Relaxed structures: GaAs/In0.25Al0.75As on In0.25Al0.75As(110)

Each layer is strained to the substrate's lattice, and an alloy is one quasirandom cell.

Bulk GaAs, strained in its (110) plane (GaAs), relaxed in r2SCAN+rVV10:
{"group": "Imm2", "cell": {"a": 3.953, "b": 4.081, "c": 5.771}, "sites": [["As", "2a", 0, 0, 0.4981], ["Ga", "2b", 0, 0.5, 0.2519]]}

A superlattice of the two layers (24 Al, 64 As, 32 Ga and 8 In atoms), relaxed in r2SCAN:
128
Lattice="8.1614 0 0 0 11.542 0 0 0 32.1161" pbc="T T T"
As 6.122 10.13 0.945
Ga 0.001 0.008 0.971
Ga 4.08 0.009 0.95
As 2.042 4.342 0.957
As 6.12 4.35 0.972
Ga 0.002 5.77 0.956
Ga 4.079 5.771 0.962
As 2.039 10.13 0.975
As -0.001 1.47 2.944
As 4.082 1.468 2.935
Ga 2.041 2.89 2.94
Ga 6.121 2.891 2.948
As 0.001 7.237 2.935
As 4.08 7.238 2.938
Ga 2.041 8.661 2.945
Ga 6.121 8.662 2.927
Ga 0 0.002 4.916
Ga 4.081 0.001 4.917
As 2.041 4.353 4.917
As 6.121 4.354 4.922
Ga 0 5.775 4.919
Ga 4.081 5.775 4.918
As 2.04 10.122 4.921
As 6.122 10.12 4.913
As 0 1.468 6.889
As 4.082 1.465 6.898
Ga 2.041 2.889 6.893
Ga 6.121 2.889 6.893
As 0.001 7.237 6.9
As 4.081 7.237 6.896
Ga 2.041 8.658 6.894
Ga 6.121 8.658 6.895
Ga -0.001 0 8.861
Ga 4.082 0.002 8.882
As 2.042 4.353 8.873
As 6.12 4.353 8.87
Ga 0 5.775 8.883
Ga 4.082 5.777 8.878
As 2.04 10.125 8.867
As 6.122 10.121 8.879
As 0 1.462 10.832
Ga 2.04 2.883 10.845
Ga 6.122 2.885 10.84
Ga 2.039 8.666 10.845
As 4.082 1.463 10.865
As 0.001 7.24 10.866
As 4.081 7.25 10.852
Ga 6.123 8.666 10.87
Ga 0.002 0.011 12.816
As 2.048 4.354 12.815
As 6.116 4.363 12.802
Ga 0.002 5.772 12.846
Ga 4.08 5.77 12.813
As 2.04 10.127 12.825
Ga 4.08 0.008 12.856
As 6.123 10.129 12.86
As 8.158 1.545 14.736
Ga 2.059 2.914 14.803
Ga 6.106 2.912 14.775
As 0.001 7.236 14.833
As 4.081 7.205 14.804
Ga 2.056 8.624 14.77
Ga 6.106 8.624 14.815
As 4.09 1.463 14.858
As 6.122 4.385 16.736
As 2.136 10.057 16.733
As 2.041 4.414 16.761
Al 4.096 5.782 16.815
Al 8.147 5.786 16.825
Al 4.101 11.495 16.821
In 8.136 11.496 16.804
As 6.021 9.967 16.868
As 4.08 1.25 18.898
In 2.063 2.899 18.902
In 6.099 2.898 18.897
As 4.177 7.089 18.909
As 8.065 7.115 18.905
In 2.053 8.617 18.908
Al 6.105 8.605 18.926
As 0 1.339 18.994
As 2.049 4.422 21.029
As 6.11 4.399 21.039
Al 4.092 5.778 20.978
Al 8.147 5.783 20.98
As 2.039 10.146 21.042
As 6.12 10.062 20.95
Al 4.096 11.501 20.981
Al 8.144 11.504 20.99
As 8.154 1.536 22.878
As 4.092 1.453 22.964
Al 2.057 2.9 22.953
Al 6.107 2.892 22.954
As -0.001 7.246 22.966
As 4.08 7.223 22.957
Al 2.053 8.621 22.952
Al 6.107 8.62 22.953
As 2.04 4.401 24.905
As 6.121 4.377 24.898
As 2.138 10.059 24.904
Al 4.099 11.501 24.949
Al 4.094 5.775 24.956
Al 8.148 5.779 24.953
As 6.021 9.974 24.992
In 8.14 11.505 24.971
As 4.081 1.259 27.023
As 8.064 7.112 27.028
Al 6.103 8.601 27.043
In 2.065 2.909 27.059
In 6.097 2.908 27.068
As 4.178 7.078 27.051
In 2.055 8.608 27.068
As 0.001 1.35 27.163
Al 4.095 5.789 29.138
Al 8.145 5.791 29.109
As 6.12 10.056 29.06
Al 4.098 11.497 29.096
Al 8.143 11.496 29.146
As 2.044 4.429 29.189
As 6.116 4.399 29.218
As 2.04 10.145 29.192
As 4.087 1.461 31.058
As 8.156 1.46 31.095
Al 2.04 2.877 31.094
Al 6.122 2.873 31.127
As 0 7.252 31.091
As 4.081 7.26 31.105
Al 2.039 8.656 31.13
Al 6.122 8.656 31.088
